Relaxed structures from a DFT study of the reaction OH* + EtSH → SEt* + H2O (surface group's replacement) on hydroxylated bixbyite Y2O3(111), with 3.1 bridging OH per nm²

They can include metastable forms and reference structures, such as a clean host or a free molecule. Learned potentials proposed many of the starting structures, and made any amorphous part.

A slab (H12O78Y48), relaxed in r2SCAN+rVV10 with the first 49 atoms held:
138
Lattice="14.9658 0 0 -7.4829 12.9608 0 0 0 30" pbc="T T F"
H -1.825 3.313 6.002
H 5.525 9.718 6.001
H -3.696 12.884 6
H 0.259 6.599 6.153
H -1.896 9.438 6.152
H 1.63 9.884 6.155
O -1.912 3.443 6.949
O 5.454 9.577 6.948
O -3.539 12.894 6.947
O 0.044 6.606 7.089
O -1.782 9.615 7.089
O 1.737 9.692 7.09
O 3.625 6.319 7.573
O -3.821 6.657 7.573
O 0.195 12.936 7.573
O 10.947 0.073 7.771
O 9.253 3.141 7.771
O 2.074 3.438 7.77
O 5.58 3.372 7.772
O 7.615 6.438 7.772
O 9.425 9.44 7.77
Y -1.958 5.545 8.085
Y 3.656 8.487 8.086
Y -1.699 11.879 8.085
Y 3.739 2.058 8.239
Y 7.326 2.067 8.162
Y 11.31 2.204 8.24
Y 9.509 5.306 8.162
Y 5.612 5.577 8.162
Y 7.398 8.688 8.24
Y 1.765 5.472 8.427
Y -0.001 8.637 8.361
Y -3.624 8.691 8.426
Y 1.857 11.748 8.427
Y 0.221 2.395 8.503
Y -5.519 11.567 8.505
Y 5.295 11.95 8.504
O 1.839 0.818 8.775
O 13.335 1.179 8.775
O 7.274 10.954 8.776
O 5.481 0.798 9.087
O 11.531 4.343 9.086
O -0.263 4.528 9.118
O 5.435 7.81 9.087
O 3.69 10.464 9.118
O -3.429 10.92 9.118
O -1.657 7.545 9.301
O 1.773 7.75 9.302
O -0.12 10.617 9.302
O 7.571 2.313 10.308
O 5.703 5.242 10.309
O 9.173 5.396 10.308
O 11.025 1.926 10.478
O 3.641 2.444 10.478
O 7.781 8.581 10.478
O 2.045 5.157 10.643
O -4.038 8.606 10.643
O 1.991 12.149 10.644
O 0.229 2.147 10.733
O -5.736 11.684 10.734
O 5.505 12.081 10.734
Y 2.101 0.945 11.111
Y 13.093 1.342 11.111
Y 7.253 10.663 11.112
Y 5.616 1.342 11.189
Y 10.992 4.188 11.189
Y 5.839 7.421 11.189
Y 0.005 4.32 11.323
Y -3.742 10.792 11.323
Y 3.735 10.8 11.323
Y 7.482 4.317 11.36
Y 9.129 1.214 11.488
Y 3.972 4.442 11.487
Y 1.876 7.293 11.536
Y 9.346 7.295 11.488
Y -2.103 7.685 11.536
Y 0.225 10.934 11.537
O -0.224 6.485 11.91
O 1.975 9.519 11.91
O -1.753 9.907 11.911
O 4.025 0.023 12.008
O 12.931 3.47 12.009
O 5.491 9.459 12.009
O 7.185 0.059 12.189
O 11.318 6.188 12.189
O 3.944 6.703 12.189
O 5.785 3.229 12.393
O 9.273 3.39 12.393
O 7.389 6.331 12.393
O 13.183 0.865 13.349
O 1.642 1.106 13.349
O 7.622 10.98 13.349
O 0.273 4.12 13.53
O -4.05 10.66 13.529
O 3.774 11.132 13.531
O 9.533 0.827 13.586
O 3.434 4.286 13.586
O 9.48 7.838 13.586
O 1.639 7.463 13.856
O -1.837 7.803 13.854
O 0.195 10.643 13.856
Y -0.207 6.239 14.146
Y 2.179 9.658 14.148
Y -1.977 10.014 14.149
Y -1.761 3.155 14.215
Y 5.627 9.853 14.216
Y -3.868 12.903 14.215
Y 7.482 12.957 14.286
Y 3.653 6.43 14.425
Y -3.738 6.576 14.423
Y 0.083 12.904 14.425
Y 9.355 3.051 14.544
Y 5.45 3.328 14.544
Y 7.643 6.571 14.544
Y 11.317 0.145 14.572
Y 1.952 3.082 14.572
Y 9.178 9.725 14.572
O 7.347 2.191 14.924
O -2.065 5.195 14.874
O 9.392 5.263 14.925
O 5.709 5.497 14.925
O 4.013 8.57 14.875
O -1.95 12.146 14.875
O 3.811 1.967 15.096
O 11.353 2.312 15.096
O 7.284 8.672 15.096
O -0.048 2.03 15.562
O 5.745 11.899 15.562
O -5.699 11.982 15.562
O 1.884 5.211 15.701
O -3.902 8.725 15.697
O 2.024 11.979 15.7
H -0.28 2.041 16.495
H 5.854 11.692 16.494
H -5.574 12.179 16.494
H 1.798 5.337 16.649
H -3.75 8.737 16.645
H 1.959 11.841 16.649

A slab (C2H18O78SY48), relaxed in r2SCAN+rVV10 with the first 49 atoms held:
147
Lattice="14.9658 0 0 -7.4829 12.9608 0 0 0 30" pbc="T T F"
H -1.825 3.313 6.002
H 5.525 9.718 6.001
H -3.696 12.884 6
H 0.259 6.599 6.153
H -1.896 9.438 6.152
H 1.63 9.884 6.155
O -1.912 3.443 6.949
O 5.454 9.577 6.948
O -3.539 12.894 6.947
O 0.044 6.606 7.089
O -1.782 9.615 7.089
O 1.737 9.692 7.09
O 3.625 6.319 7.573
O -3.821 6.657 7.573
O 0.195 12.936 7.573
O 10.947 0.073 7.771
O 9.253 3.141 7.771
O 2.074 3.438 7.77
O 5.58 3.372 7.772
O 7.615 6.438 7.772
O 9.425 9.44 7.77
Y -1.958 5.545 8.085
Y 3.656 8.487 8.086
Y -1.699 11.879 8.085
Y 3.739 2.058 8.239
Y 7.326 2.067 8.162
Y 11.31 2.204 8.24
Y 9.509 5.306 8.162
Y 5.612 5.577 8.162
Y 7.398 8.688 8.24
Y 1.765 5.472 8.427
Y -0.001 8.637 8.361
Y -3.624 8.691 8.426
Y 1.857 11.748 8.427
Y 0.221 2.395 8.503
Y -5.519 11.567 8.505
Y 5.295 11.95 8.504
O 1.839 0.818 8.775
O 13.335 1.179 8.775
O 7.274 10.954 8.776
O 5.481 0.798 9.087
O 11.531 4.343 9.086
O -0.263 4.528 9.118
O 5.435 7.81 9.087
O 3.69 10.464 9.118
O -3.429 10.92 9.118
O -1.657 7.545 9.301
O 1.773 7.75 9.302
O -0.12 10.617 9.302
O 7.569 2.313 10.308
O 5.698 5.241 10.308
O 9.166 5.39 10.304
O 11.027 1.925 10.477
O 3.64 2.441 10.479
O 7.776 8.581 10.476
O 2.042 5.155 10.645
O -4.042 8.609 10.644
O 1.993 12.151 10.642
O 0.23 2.15 10.737
O -5.733 11.681 10.738
O 5.508 12.082 10.735
Y 2.101 0.943 11.114
Y 13.095 1.345 11.113
Y 7.254 10.663 11.112
Y 5.614 1.342 11.189
Y 10.989 4.186 11.186
Y 5.834 7.421 11.188
Y 0.001 4.328 11.331
Y -3.734 10.786 11.334
Y 3.737 10.804 11.32
Y 7.479 4.316 11.359
Y 9.13 1.216 11.484
Y 3.97 4.441 11.487
Y 1.871 7.288 11.534
Y 9.34 7.292 11.478
Y -2.112 7.682 11.538
Y 0.226 10.938 11.53
O -0.23 6.491 11.918
O 1.979 9.518 11.899
O -1.741 9.906 11.913
O 4.027 0.019 12.016
O 12.928 3.472 12.013
O 5.489 9.459 12.013
O 7.186 0.064 12.186
O 11.301 6.18 12.178
O 3.943 6.701 12.189
O 5.783 3.228 12.394
O 9.27 3.389 12.392
O 7.382 6.328 12.39
O 13.184 0.868 13.352
O 1.645 1.106 13.353
O 7.618 10.981 13.351
O 0.268 4.134 13.544
O 3.772 11.134 13.532
O 9.537 0.83 13.582
O 3.434 4.283 13.586
O 9.465 7.837 13.573
O -4.03 10.648 13.553
O 1.646 7.463 13.839
O -1.894 7.795 13.828
O 0.219 10.663 13.844
Y 2.184 9.651 14.126
Y -1.76 3.165 14.219
Y -0.216 6.26 14.173
Y 5.624 9.855 14.219
Y -1.936 10.012 14.17
Y -3.86 12.895 14.222
Y -7.482 12.959 14.286
Y 3.649 6.429 14.425
Y -3.761 6.566 14.414
Y 0.089 12.914 14.417
Y 9.352 3.05 14.542
Y 5.446 3.329 14.545
Y 7.634 6.572 14.54
Y 11.321 0.151 14.57
Y 1.951 3.083 14.574
Y 9.176 9.716 14.569
O 7.347 2.192 14.928
O -2.075 5.2 14.889
O 9.373 5.256 14.923
O 5.703 5.497 14.928
O 4.005 8.575 14.893
O -1.936 12.149 14.892
O 3.81 1.964 15.102
O 11.353 2.314 15.101
O 7.275 8.672 15.098
O -0.048 2.031 15.567
O 5.744 11.902 15.565
O -5.699 11.979 15.565
O 1.911 5.21 15.705
O -3.998 8.644 15.746
O 2.025 12.003 15.726
S -0.543 8.437 16.446
H -0.284 2.04 16.498
H 5.859 11.692 16.495
H -5.578 12.182 16.496
H 1.783 5.367 16.644
H -3.884 8.698 16.697
H 1.972 11.926 16.682
H 1.483 9.421 17.113
H -1.522 8.048 17.28
H -0.305 11.17 17.513
C 0.57 9.201 17.674
C -0.013 10.458 18.287
H 0.832 8.451 18.419
H -0.9 10.229 18.88
H 0.718 10.932 18.948

A slab (C2H18O78SY48), relaxed in r2SCAN+rVV10 with the first 49 atoms held:
147
Lattice="14.9658 0 0 -7.4829 12.9608 0 0 0 30" pbc="T T F"
H -1.825 3.313 6.002
H 5.525 9.718 6.001
H -3.696 12.884 6
H 0.259 6.599 6.153
H -1.896 9.438 6.152
H 1.63 9.884 6.155
O -1.912 3.443 6.949
O 5.454 9.577 6.948
O -3.539 12.894 6.947
O 0.044 6.606 7.089
O -1.782 9.615 7.089
O 1.737 9.692 7.09
O 3.625 6.319 7.573
O -3.821 6.657 7.573
O 0.195 12.936 7.573
O 10.947 0.073 7.771
O 9.253 3.141 7.771
O 2.074 3.438 7.77
O 5.58 3.372 7.772
O 7.615 6.438 7.772
O 9.425 9.44 7.77
Y -1.958 5.545 8.085
Y 3.656 8.487 8.086
Y -1.699 11.879 8.085
Y 3.739 2.058 8.239
Y 7.326 2.067 8.162
Y 11.31 2.204 8.24
Y 9.509 5.306 8.162
Y 5.612 5.577 8.162
Y 7.398 8.688 8.24
Y 1.765 5.472 8.427
Y -0.001 8.637 8.361
Y -3.624 8.691 8.426
Y 1.857 11.748 8.427
Y 0.221 2.395 8.503
Y -5.519 11.567 8.505
Y 5.295 11.95 8.504
O 1.839 0.818 8.775
O 13.335 1.179 8.775
O 7.274 10.954 8.776
O 5.481 0.798 9.087
O 11.531 4.343 9.086
O -0.263 4.528 9.118
O 5.435 7.81 9.087
O 3.69 10.464 9.118
O -3.429 10.92 9.118
O -1.657 7.545 9.301
O 1.773 7.75 9.302
O -0.12 10.617 9.302
O 7.564 2.32 10.303
O 5.691 5.241 10.307
O 9.161 5.387 10.3
O 11.03 1.927 10.471
O 3.637 2.437 10.48
O 7.77 8.582 10.472
O 2.033 5.157 10.648
O -4.045 8.614 10.645
O 2.006 12.156 10.636
O 0.232 2.152 10.738
O -5.73 11.677 10.742
O 5.51 12.079 10.736
Y 2.101 0.942 11.116
Y 13.097 1.343 11.109
Y 7.254 10.66 11.114
Y 5.614 1.337 11.19
Y 10.989 4.187 11.182
Y 5.823 7.42 11.189
Y -0.005 4.33 11.334
Y -3.737 10.782 11.341
Y 3.742 10.8 11.328
Y 7.473 4.317 11.357
Y 9.132 1.226 11.47
Y 3.963 4.438 11.486
Y 1.861 7.286 11.539
Y 9.33 7.292 11.465
Y -2.124 7.688 11.54
Y 0.254 10.955 11.514
O -0.25 6.497 11.936
O 1.987 9.509 11.902
O -1.717 9.916 11.886
O 4.025 0.006 12.023
O 12.929 3.468 12.007
O 5.49 9.459 12.016
O 7.197 0.077 12.172
O 11.294 6.182 12.163
O 3.931 6.698 12.189
O 5.778 3.226 12.392
O 9.269 3.396 12.384
O 7.372 6.33 12.384
O 13.195 0.862 13.346
O 1.646 1.1 13.354
O 7.629 10.967 13.356
O 3.765 11.125 13.546
O 9.554 0.846 13.56
O 0.266 4.144 13.551
O 3.43 4.275 13.582
O 9.451 7.839 13.551
O -3.996 10.612 13.595
O 0.268 10.712 13.816
O 1.626 7.456 13.852
O -1.943 7.828 13.857
Y 2.182 9.627 14.138
Y -1.844 10.069 14.117
Y -1.755 3.154 14.211
Y -0.25 6.268 14.184
Y 5.622 9.852 14.222
Y -3.858 12.89 14.232
Y -7.478 12.95 14.289
Y 3.639 6.416 14.427
Y 11.168 6.537 14.403
Y 0.116 12.948 14.418
Y 9.36 3.052 14.534
Y 5.442 3.326 14.542
Y 7.616 6.57 14.534
Y 11.323 0.156 14.566
Y 1.948 3.081 14.577
Y 9.171 9.697 14.579
O -2.102 5.188 14.844
O 7.354 2.21 14.919
O 9.35 5.252 14.915
O 5.693 5.493 14.924
O 4.013 8.556 14.877
O -1.911 12.182 14.863
O 3.808 1.959 15.103
O 11.36 2.317 15.097
O 7.272 8.666 15.109
O -0.046 2.022 15.565
O 5.746 11.899 15.564
O -5.696 11.968 15.567
O 1.92 5.196 15.718
O 2.022 12.125 15.753
O -4.214 8.414 15.951
H -0.283 2.036 16.496
H -2.468 8.412 16.456
S -1.081 8.47 16.494
H 5.847 11.697 16.497
H -5.588 12.169 16.501
H 1.807 5.346 16.66
H 1.996 12.066 16.71
H -4.536 8.194 16.831
H 0.849 10.436 17.347
H 1.334 8.903 18.079
C -0.801 9.282 18.107
C 0.643 9.744 18.166
H -1.486 10.126 18.176
H -1.028 8.575 18.906
H 0.847 10.254 19.109

A slab (C2H18O78SY48), relaxed in r2SCAN+rVV10 with the first 49 atoms held:
147
Lattice="14.9658 0 0 -7.4829 12.9608 0 0 0 30" pbc="T T F"
H -1.825 3.313 6.002
H 5.525 9.718 6.001
H -3.696 12.884 6
H 0.259 6.599 6.153
H -1.896 9.438 6.152
H 1.63 9.884 6.155
O -1.912 3.443 6.949
O 5.454 9.577 6.948
O -3.539 12.894 6.947
O 0.044 6.606 7.089
O -1.782 9.615 7.089
O 1.737 9.692 7.09
O 3.625 6.319 7.573
O -3.821 6.657 7.573
O 0.195 12.936 7.573
O 10.947 0.073 7.771
O 9.253 3.141 7.771
O 2.074 3.438 7.77
O 5.58 3.372 7.772
O 7.615 6.438 7.772
O 9.425 9.44 7.77
Y -1.958 5.545 8.085
Y 3.656 8.487 8.086
Y -1.699 11.879 8.085
Y 3.739 2.058 8.239
Y 7.326 2.067 8.162
Y 11.31 2.204 8.24
Y 9.509 5.306 8.162
Y 5.612 5.577 8.162
Y 7.398 8.688 8.24
Y 1.765 5.472 8.427
Y -0.001 8.637 8.361
Y -3.624 8.691 8.426
Y 1.857 11.748 8.427
Y 0.221 2.395 8.503
Y -5.519 11.567 8.505
Y 5.295 11.95 8.504
O 1.839 0.818 8.775
O 13.335 1.179 8.775
O 7.274 10.954 8.776
O 5.481 0.798 9.087
O 11.531 4.343 9.086
O -0.263 4.528 9.118
O 5.435 7.81 9.087
O 3.69 10.464 9.118
O -3.429 10.92 9.118
O -1.657 7.545 9.301
O 1.773 7.75 9.302
O -0.12 10.617 9.302
O 7.565 2.319 10.305
O 5.689 5.241 10.308
O 9.162 5.386 10.301
O 11.031 1.927 10.473
O 3.636 2.438 10.482
O 7.771 8.581 10.472
O 2.033 5.16 10.65
O -4.044 8.611 10.645
O 2.006 12.158 10.634
O 0.231 2.151 10.738
O -5.73 11.676 10.742
O 5.511 12.081 10.734
Y 2.1 0.941 11.116
Y 13.097 1.343 11.111
Y 7.254 10.66 11.111
Y 5.613 1.339 11.19
Y 10.99 4.188 11.183
Y 5.824 7.42 11.188
Y -0.004 4.329 11.332
Y -3.736 10.778 11.344
Y 3.742 10.801 11.324
Y 7.473 4.315 11.358
Y 9.134 1.226 11.473
Y 3.962 4.441 11.488
Y 1.862 7.295 11.542
Y 9.332 7.291 11.465
Y -2.121 7.692 11.544
Y 0.251 10.952 11.509
O -0.249 6.496 11.934
O 1.987 9.517 11.904
O -1.719 9.909 11.877
O 4.024 0.005 12.023
O 12.929 3.467 12.009
O 5.492 9.46 12.009
O 7.198 0.078 12.169
O 11.3 6.182 12.17
O 3.929 6.702 12.191
O 5.776 3.226 12.394
O 9.27 3.395 12.385
O 7.373 6.328 12.384
O 13.192 0.863 13.35
O 1.644 1.101 13.355
O 7.626 10.971 13.353
O 0.265 4.139 13.544
O 9.455 7.841 13.548
O 3.778 11.133 13.533
O 9.553 0.844 13.568
O 3.428 4.281 13.588
O -3.995 10.608 13.604
O 0.255 10.71 13.803
O 1.618 7.472 13.859
O -1.925 7.831 13.886
Y 2.185 9.658 14.149
Y -1.84 10.071 14.126
Y -1.757 3.152 14.213
Y -0.242 6.261 14.171
Y 5.62 9.854 14.215
Y -3.861 12.892 14.231
Y -7.479 12.953 14.29
Y 3.634 6.427 14.429
Y 11.176 6.537 14.408
Y 0.115 12.945 14.403
Y 9.361 3.052 14.536
Y 5.441 3.327 14.544
Y 7.618 6.568 14.534
Y 11.325 0.149 14.573
Y 1.946 3.084 14.578
Y 9.154 9.699 14.572
O 7.355 2.208 14.918
O -2.094 5.189 14.854
O 9.356 5.252 14.913
O 5.691 5.497 14.922
O 4.01 8.567 14.87
O -1.914 12.197 14.859
O 3.805 1.963 15.107
O 11.358 2.313 15.1
O 7.264 8.663 15.097
O -0.047 2.025 15.566
O 5.748 11.898 15.564
O -5.697 11.967 15.569
O 1.886 5.212 15.706
O 2.033 12.018 15.702
O -4.318 8.378 15.992
H -0.283 2.041 16.497
H -2.794 8.684 16.508
H 5.849 11.691 16.496
H -5.598 12.162 16.505
H 1.786 5.36 16.65
H 1.951 11.867 16.647
H 10.29 8.095 16.84
S -1.461 9.037 16.845
H -0.399 11.792 17.203
H -2.686 10.983 17.517
C -1.864 10.428 17.969
C -0.662 11.33 18.155
H 0.199 10.774 18.53
H -2.194 10.008 18.919
H -0.89 12.126 18.865

A slab (C2H18O78SY48), relaxed in r2SCAN+rVV10 with the first 49 atoms held:
147
Lattice="14.9658 0 0 -7.4829 12.9608 0 0 0 30" pbc="T T F"
H -1.825 3.313 6.002
H 5.525 9.718 6.001
H -3.696 12.884 6
H 0.259 6.599 6.153
H -1.896 9.438 6.152
H 1.63 9.884 6.155
O -1.912 3.443 6.949
O 5.454 9.578 6.948
O -3.539 12.894 6.947
O 0.044 6.606 7.089
O -1.782 9.615 7.089
O 1.737 9.692 7.09
O 3.625 6.319 7.573
O -3.821 6.657 7.573
O 0.195 12.936 7.573
O 10.947 0.073 7.771
O 9.253 3.142 7.771
O 2.074 3.438 7.77
O 5.58 3.372 7.772
O 7.615 6.438 7.772
O 9.425 9.44 7.77
Y -1.958 5.546 8.085
Y 3.656 8.487 8.086
Y -1.699 11.879 8.085
Y 3.739 2.058 8.239
Y 7.326 2.067 8.162
Y 11.31 2.204 8.24
Y 9.509 5.306 8.162
Y 5.612 5.577 8.162
Y 7.398 8.688 8.24
Y 1.765 5.472 8.426
Y -0.001 8.637 8.362
Y -3.624 8.691 8.426
Y 1.857 11.748 8.427
Y 0.221 2.395 8.503
Y -5.519 11.567 8.505
Y 5.295 11.95 8.504
O 1.839 0.818 8.775
O 13.334 1.179 8.775
O 7.274 10.954 8.776
O 5.481 0.798 9.087
O 11.531 4.343 9.086
O -0.264 4.528 9.118
O 5.435 7.81 9.087
O 3.69 10.464 9.118
O -3.429 10.92 9.118
O -1.657 7.545 9.301
O 1.773 7.75 9.302
O -0.12 10.617 9.302
O 7.565 2.318 10.304
O 5.69 5.24 10.307
O 9.161 5.385 10.3
O 11.031 1.927 10.472
O 3.636 2.438 10.481
O 7.771 8.581 10.471
O 2.032 5.159 10.649
O -4.045 8.612 10.644
O 2.006 12.157 10.635
O 0.231 2.152 10.738
O -5.73 11.677 10.741
O 5.511 12.08 10.734
Y 2.1 0.942 11.115
Y 13.097 1.343 11.11
Y 7.255 10.659 11.113
Y 5.613 1.339 11.19
Y 10.99 4.186 11.183
Y 5.824 7.419 11.188
Y -0.004 4.33 11.334
Y -3.738 10.779 11.341
Y 3.743 10.8 11.325
Y 7.473 4.315 11.358
Y 9.134 1.225 11.474
Y 3.962 4.44 11.487
Y 1.861 7.293 11.543
Y 9.331 7.29 11.464
Y -2.123 7.689 11.543
Y 0.251 10.954 11.51
O -0.25 6.496 11.937
O 1.987 9.515 11.904
O -1.72 9.912 11.879
O 4.024 0.006 12.022
O 12.929 3.466 12.009
O 5.492 9.459 12.011
O 7.198 0.078 12.171
O 11.297 6.181 12.166
O 3.929 6.7 12.19
O 5.777 3.226 12.392
O 9.27 3.393 12.385
O 7.372 6.327 12.384
O 13.192 0.86 13.35
O 1.644 1.1 13.354
O 7.629 10.968 13.355
O 0.265 4.143 13.548
O 9.453 7.84 13.547
O 3.776 11.13 13.536
O 9.554 0.841 13.57
O 3.429 4.278 13.585
O -3.997 10.61 13.597
O 0.256 10.71 13.801
O 1.621 7.468 13.858
O -1.934 7.831 13.871
Y 2.183 9.652 14.146
Y -1.844 10.07 14.116
Y -1.756 3.153 14.213
Y -0.245 6.266 14.18
Y 5.622 9.852 14.217
Y -3.862 12.892 14.228
Y -7.478 12.949 14.29
Y 3.635 6.423 14.428
Y 11.171 6.536 14.406
Y 0.115 12.943 14.408
Y 9.361 3.05 14.536
Y 5.442 3.326 14.543
Y 7.617 6.568 14.534
Y 11.327 0.149 14.57
Y 1.947 3.083 14.577
Y 9.165 9.695 14.577
O 7.355 2.208 14.919
O -2.098 5.189 14.85
O 9.353 5.25 14.915
O 5.692 5.494 14.923
O 4.011 8.564 14.872
O -1.914 12.191 14.862
O 3.806 1.961 15.104
O 11.359 2.311 15.101
O 7.269 8.662 15.102
O -0.046 2.023 15.565
O 5.749 11.896 15.565
O -5.694 11.967 15.569
O 1.903 5.205 15.709
O 2.025 12.021 15.712
O -4.271 8.387 15.97
H -0.281 2.039 16.496
H -2.588 8.515 16.468
H 5.856 11.69 16.497
H -5.58 12.162 16.503
S -1.216 8.698 16.65
H 1.793 5.36 16.651
H 1.96 11.897 16.662
H -4.6 8.137 16.839
H -2.145 11.477 17.212
H -3.33 10.398 17.958
C -2.331 10.827 18.07
C -1.289 9.728 18.162
H -0.285 10.143 18.273
H -1.468 9.067 19.011
H -2.321 11.431 18.981

A slab (C2H16O77SY48), relaxed in r2SCAN+rVV10 with the first 49 atoms held:
144
Lattice="14.9658 0 0 -7.4829 12.9608 0 0 0 30" pbc="T T F"
H -1.825 3.313 6.002
H 5.525 9.718 6.001
H -3.696 12.884 6
H 0.259 6.599 6.153
H -1.896 9.438 6.152
H 1.63 9.884 6.155
O -1.912 3.443 6.949
O 5.454 9.577 6.948
O -3.539 12.894 6.947
O 0.044 6.606 7.089
O -1.782 9.615 7.089
O 1.737 9.692 7.09
O 3.625 6.319 7.573
O -3.821 6.657 7.573
O 0.195 12.936 7.573
O 10.947 0.073 7.771
O 9.253 3.141 7.771
O 2.074 3.438 7.77
O 5.58 3.372 7.772
O 7.615 6.438 7.772
O 9.425 9.44 7.77
Y -1.958 5.545 8.085
Y 3.656 8.487 8.086
Y -1.699 11.879 8.085
Y 3.739 2.058 8.239
Y 7.326 2.067 8.162
Y 11.31 2.204 8.24
Y 9.509 5.306 8.162
Y 5.612 5.577 8.162
Y 7.398 8.688 8.24
Y 1.765 5.472 8.427
Y -0.001 8.637 8.361
Y -3.624 8.691 8.426
Y 1.857 11.748 8.427
Y 0.221 2.395 8.503
Y -5.519 11.567 8.505
Y 5.295 11.95 8.504
O 1.839 0.818 8.775
O 13.335 1.179 8.775
O 7.274 10.954 8.776
O 5.481 0.798 9.087
O 11.531 4.343 9.086
O -0.263 4.528 9.118
O 5.435 7.81 9.087
O 3.69 10.464 9.118
O -3.429 10.92 9.118
O -1.657 7.545 9.301
O 1.773 7.75 9.302
O -0.12 10.617 9.302
O 7.568 2.321 10.307
O 5.705 5.247 10.312
O 9.172 5.406 10.311
O 11.026 1.924 10.472
O 3.64 2.444 10.479
O 7.784 8.58 10.486
O 2.044 5.158 10.644
O 1.992 12.15 10.638
O 0.229 2.148 10.732
O -4.041 8.605 10.651
O -5.736 11.68 10.736
O 5.501 12.082 10.73
Y 2.101 0.944 11.112
Y 13.094 1.342 11.107
Y 7.247 10.666 11.101
Y 5.614 1.342 11.191
Y 10.99 4.182 11.182
Y 5.842 7.422 11.191
Y 0.003 4.323 11.323
Y -3.736 10.788 11.332
Y 3.731 10.802 11.319
Y 7.484 4.321 11.364
Y 9.128 1.216 11.479
Y 3.973 4.444 11.488
Y 1.874 7.292 11.536
Y 9.352 7.296 11.513
Y -2.111 7.689 11.547
Y 0.228 10.939 11.529
O -0.23 6.489 11.915
O 1.973 9.518 11.907
O -1.741 9.91 11.904
O 4.021 0.019 12.013
O 12.931 3.467 12.003
O 5.483 9.462 12
O 7.19 0.063 12.179
O 11.313 6.169 12.183
O 3.943 6.705 12.19
O 5.786 3.232 12.393
O 9.273 3.387 12.387
O 7.4 6.34 12.408
O 13.179 0.866 13.345
O 1.638 1.111 13.346
O 7.598 10.998 13.335
O 0.279 4.124 13.526
O -4.04 10.634 13.546
O 3.763 11.134 13.527
O 9.538 0.83 13.575
O 3.439 4.289 13.587
O 9.525 7.847 13.636
O 1.633 7.464 13.855
O -1.879 7.803 13.854
O 0.211 10.657 13.854
Y -0.214 6.243 14.149
Y 2.176 9.653 14.144
Y -1.75 3.137 14.206
Y 5.602 9.86 14.205
Y -1.93 10.04 14.158
Y -3.872 12.899 14.221
Y -0.006 0.012 14.29
Y 3.651 6.429 14.427
Y -3.736 6.475 14.419
Y 0.092 12.919 14.42
Y 9.353 3.034 14.537
Y 5.449 3.329 14.545
Y 9.111 9.768 14.535
Y 11.315 0.146 14.573
Y 1.954 3.085 14.572
Y 7.645 6.572 14.56
O -1.938 12.178 14.844
O 7.346 2.191 14.922
O -2.048 5.165 14.869
O 9.381 5.233 14.91
O 5.71 5.5 14.928
O 4.003 8.572 14.876
O 3.81 1.968 15.092
O 11.357 2.31 15.091
O 7.254 8.675 15.062
O -5.728 12.002 15.541
O -0.049 2.037 15.56
O 5.739 11.901 15.557
O 1.887 5.215 15.699
O 2.023 12.008 15.707
S -3.755 8.798 16.252
H -0.275 2.049 16.494
H 5.847 11.695 16.49
H -5.553 12.077 16.483
H 1.795 5.344 16.646
H 1.954 11.868 16.655
C -3.896 8.948 18.069
H -5.555 10.327 18.115
H -3.959 11.106 18.102
H -4.484 8.103 18.429
H -2.893 8.855 18.488
C -4.531 10.26 18.492
H -4.567 10.344 19.582
